Relaxed crystal structures

Rb2KScF6 (P21/c), relaxed in HSE06:
{"group": "P2_1/c", "cell": {"a": 6.397, "b": 6.451, "c": 11.088, "beta": 125.1}, "sites": [["Rb", "4e", 0.2563, 0.0313, 0.7502], ["K", "2a", 0, 0, 0], ["Sc", "2d", 0.5, 0, 0.5], ["F", "4e", 0.2176, 0.0202, 0.2825], ["F", "4e", 0.2784, 0.6831, 0.0312], ["F", "4e", 0.3579, 0.2466, 0.0371]]}

Rb2KLuF6 (P21/c), relaxed in HSE06:
{"group": "P2_1/c", "cell": {"a": 6.5, "b": 6.646, "c": 11.306, "beta": 125.24}, "sites": [["Rb", "4e", 0.2595, 0.0417, 0.7486], ["K", "2a", 0, 0, 0], ["Lu", "2d", 0.5, 0, 0.5], ["F", "4e", 0.1925, 0.0344, 0.2771], ["F", "4e", 0.2735, 0.6835, 0.0386], ["F", "4e", 0.3717, 0.2381, 0.0508]]}

Rb2LiLuF6 (Fm-3m), relaxed in HSE06:
{"group": "Fm-3m", "cell": {"a": 8.558}, "sites": [["Rb", "8c", 0.25, 0.25, 0.25], ["Li", "4b", 0.5, 0.5, 0.5], ["Lu", "4a", 0, 0, 0], ["F", "24e", 0.2496, 0, 0]]}

Rb2TlLuF6 (P21/c), relaxed in HSE06:
{"group": "P2_1/c", "cell": {"a": 6.589, "b": 6.816, "c": 11.486, "beta": 125.3}, "sites": [["Rb", "4e", 0.2604, 0.0453, 0.7461], ["Tl", "2a", 0, 0, 0], ["Lu", "2d", 0.5, 0, 0.5], ["F", "4e", 0.1832, 0.0524, 0.2858], ["F", "4e", 0.2819, 0.6765, 0.0435], ["F", "4e", 0.3998, 0.2465, 0.0677]]}

Rb2NaTlF6 (Fm-3m), relaxed in HSE06:
{"group": "Fm-3m", "cell": {"a": 8.876}, "sites": [["Rb", "8c", 0.25, 0.25, 0.25], ["Na", "4b", 0.5, 0.5, 0.5], ["Tl", "4a", 0, 0, 0], ["F", "24e", 0.243, 0, 0]]}

Rb2TlLuF6 (Pc), relaxed in HSE06:
{"group": "Pc", "cell": {"a": 6.48, "b": 6.908, "c": 11.511, "beta": 125.21}, "sites": [["Tl", "2a", 0.262, 0.7894, 0.746], ["Rb", "2a", 0.766, 0.7033, 0.2694], ["Rb", "2a", 0.0203, 0.7525, 0.0108], ["Lu", "2a", 0.5258, 0.75, 0.5134], ["F", "2a", 0.2158, 0.8097, 0.2991], ["F", "2a", 0.8425, 0.6859, 0.7277], ["F", "2a", 0.2911, 0.4174, 0.0518], ["F", "2a", 0.787, 0.0968, 0.9896], ["F", "2a", 0.4364, 0.9973, 0.0847], ["F", "2a", 0.6166, 0.5044, 0.9437]]}

Rb2TlLuF6 (P21/c), relaxed in HSE06:
{"group": "P2_1/c", "cell": {"a": 6.585, "b": 9.567, "c": 9.352, "beta": 134.1}, "sites": [["Rb", "4e", 0.5422, 0.2489, 0.0308], ["Tl", "2c", 0, 0, 0.5], ["Lu", "2a", 0, 0, 0], ["F", "4e", 0.9238, 0.2205, 0.9675], ["F", "4e", 0.4223, 0.0259, 0.2852], ["F", "4e", 0.1497, 0.0183, 0.8579]]}

Rb2NaLuF6 (P21/c), relaxed in HSE06:
{"group": "P2_1/c", "cell": {"a": 6.204, "b": 8.395, "c": 7.01, "beta": 106.22}, "sites": [["Rb", "4e", 0.511, 0.263, 0.1246], ["Na", "2c", 0, 0, 0.5], ["Lu", "2a", 0, 0, 0], ["F", "4e", 0.8818, 0.2408, 0.9686], ["F", "4e", 0.2404, 0.0497, 0.2822], ["F", "4e", 0.238, 0.0458, 0.8342]]}

Rb2TlLuF6 (P21), relaxed in HSE06:
{"group": "P2_1", "cell": {"a": 6.648, "b": 9.169, "c": 8.092, "beta": 117.71}, "sites": [["Tl", "2a", 0.536, 0.28, 0.8095], ["Rb", "2a", 0.4578, 0.7919, 0.6962], ["Rb", "2a", -0.0001, 0.0387, 0.248], ["Lu", "2a", -0.0114, 0.044, 0.7482], ["F", "2a", 0.8386, 0.2605, 0.6836], ["F", "2a", 0.1166, 0.826, 0.8061], ["F", "2a", 0.2415, 0.108, 0.0201], ["F", "2a", 0.7286, 0.9866, 0.4728], ["F", "2a", 0.2143, 0.084, 0.631], ["F", "2a", 0.7593, 1.0131, 0.8641]]}

Rb2TlLuF6 (P21), relaxed in HSE06:
{"group": "P2_1", "cell": {"a": 7.63, "b": 7.183, "c": 7.519, "beta": 89.26}, "sites": [["Lu", "2a", 0.99, 0.25, 0.0711], ["Tl", "2a", 0.7204, 0.0834, 0.6034], ["Rb", "2a", 0.7843, 0.5905, 0.4793], ["Rb", "2a", 0.5386, -0.0238, 0.1062], ["F", "2a", 0.9274, 0.5511, 0.1404], ["F", "2a", 0.9193, 0.9485, 0.1389], ["F", "2a", 0.9244, 0.2519, 0.3535], ["F", "2a", 0.2591, 0.2456, 0.1534], ["F", "2a", 0.7361, 0.2462, 0.9514], ["F", "2a", 0.5005, 0.3408, 0.5564]]}

Rb2TlLuF6 (P-1), relaxed in HSE06:
{"group": "P-1", "cell": {"a": 6.633, "b": 6.936, "c": 10.024, "alpha": 76.09, "beta": 70.21, "gamma": 90.08}, "sites": [["Lu", "2i", 0.9149, 0.9196, 0.2098], ["Tl", "2i", 0.2656, 0.8193, 0.4722], ["Rb", "2i", 0.3678, 0.3901, 0.287], ["Rb", "1d", 0.5, 0, 0], ["Rb", "1c", 0, 0.5, 0], ["F", "2i", 0.1283, 0.8749, 0.9873], ["F", "2i", 0.165, 0.7323, 0.2468], ["F", "2i", 0.61, 0.0556, 0.2945], ["F", "2i", 0.8528, 0.8659, 0.4479], ["F", "2i", 0.1321, 0.172, 0.182], ["F", "2i", 0.7151, 0.6746, 0.2127]]}

Rb2TlLuF6 (P21), relaxed in HSE06:
{"group": "P2_1", "cell": {"a": 8.049, "b": 7.095, "c": 7.377, "beta": 93.37}, "sites": [["Lu", "2a", 0.9868, 0.25, 0.0799], ["Rb", "2a", 0.7365, 0.0992, 0.6168], ["Rb", "2a", 0.7747, 0.6136, 0.445], ["Tl", "2a", 0.4845, 0.0194, 0.1104], ["F", "2a", 0.9573, 0.5596, 0.1484], ["F", "2a", 0.9358, 0.9459, 0.1402], ["F", "2a", 0.9304, 0.261, 0.3636], ["F", "2a", 0.2415, 0.2433, 0.1891], ["F", "2a", 0.7396, 0.2708, 0.9601], ["F", "2a", 0.5027, 0.3897, 0.5865]]}

Rb2TlLuF6 (P21), relaxed in HSE06:
{"group": "P2_1", "cell": {"a": 6.546, "b": 6.834, "c": 11.504, "beta": 125.28}, "sites": [["Tl", "2a", 0.2502, 0.0453, 0.4923], ["Rb", "2a", 0.7378, 0.9631, 0.004], ["Rb", "2a", -0.0031, 0.0113, 0.7481], ["Lu", "2a", 0.498, 0.0125, 0.2479], ["F", "2a", 0.1816, 0.0657, 0.0345], ["F", "2a", 0.82, 0.9572, 0.4619], ["F", "2a", 0.2814, 0.685, 0.7959], ["F", "2a", 0.7385, 0.3539, 0.7114], ["F", "2a", 0.4062, 0.2581, 0.8197], ["F", "2a", 0.587, 0.7751, 0.6835]]}

Rb2PbZnF6 (Fm-3m), relaxed in HSE06:
{"group": "Fm-3m", "cell": {"a": 8.93}, "sites": [["Rb", "8c", 0.25, 0.25, 0.25], ["Zn", "4b", 0.5, 0.5, 0.5], ["Pb", "4a", 0, 0, 0], ["F", "24e", 0.2706, 0, 0]]}

Rb2TlLuF6 (P1), relaxed in HSE06:
{"group": "P1", "cell": {"a": 13.547, "b": 6.626, "c": 6.558, "alpha": 61.76, "beta": 59.8, "gamma": 90.23}, "sites": [["Lu", "1a", 0, 0, 0], ["Lu", "1a", 0.4999, 0.0009, -0.0035], ["Rb", "1a", 0.2483, 0.4984, 0.0065], ["Rb", "1a", 0.7539, 0.4988, 0.9835], ["Tl", "1a", 0.8834, 0.2283, 0.4577], ["Rb", "1a", 0.1243, 0.773, 0.5211], ["Tl", "1a", 0.3896, 0.2287, 0.4816], ["Rb", "1a", 0.614, 0.7631, 0.5001], ["F", "1a", 0.0873, 0.3136, 0.941], ["F", "1a", 0.9061, 0.6866, 0.0724], ["F", "1a", 0.8413, 0.1075, 0.137], ["F", "1a", 0.1585, 0.8917, 0.8753], ["F", "1a", 0.9451, 0.8132, 0.4291], ["F", "1a", 0.0569, 0.198, 0.5689], ["F", "1a", 0.5867, 0.3199, 0.9283], ["F", "1a", 0.4096, 0.6837, 0.0691], ["F", "1a", 0.3478, 0.1258, 0.0536], ["F", "1a", 0.6479, 0.8673, 0.9607], ["F", "1a", 0.4214, 0.838, 0.4391], ["F", "1a", 0.5751, 0.1768, 0.5555]]}

Rb2PbMgF6 (Fm-3m), relaxed in HSE06:
{"group": "Fm-3m", "cell": {"a": 8.859}, "sites": [["Rb", "8c", 0.25, 0.25, 0.25], ["Mg", "4b", 0.5, 0.5, 0.5], ["Pb", "4a", 0, 0, 0], ["F", "24e", 0.2737, 0, 0]]}

Rb2LiLuF6 (R-3m), relaxed in HSE06:
{"group": "R-3m", "cell": {"a": 6.126, "c": 30.718}, "sites": [["Rb", "6c", 0, 0, 0.1277], ["Rb", "6c", 0, 0, 0.2757], ["Li", "6c", 0, 0, 0.3958], ["Lu", "3a", 0, 0, 0], ["Lu", "3b", 0, 0, 0.5], ["F", "18h", 0.1587, 0.8413, 0.4582], ["F", "18h", 0.1676, 0.8324, 0.6267]]}

Rb2LiLuF6 (P63mc), relaxed in HSE06:
{"group": "P6_3mc", "cell": {"a": 6.115, "c": 10.266}, "sites": [["Rb", "2a", 0, 0, 0.464], ["Rb", "2b", "1/3", "2/3", 0.7642], ["Li", "2b", "1/3", "2/3", 0.4271], ["Lu", "2b", "1/3", "2/3", 0.1331], ["F", "6c", 0.1816, 0.8184, 0.2669], ["F", "6c", 0.5021, 0.4979, 0.0166]]}
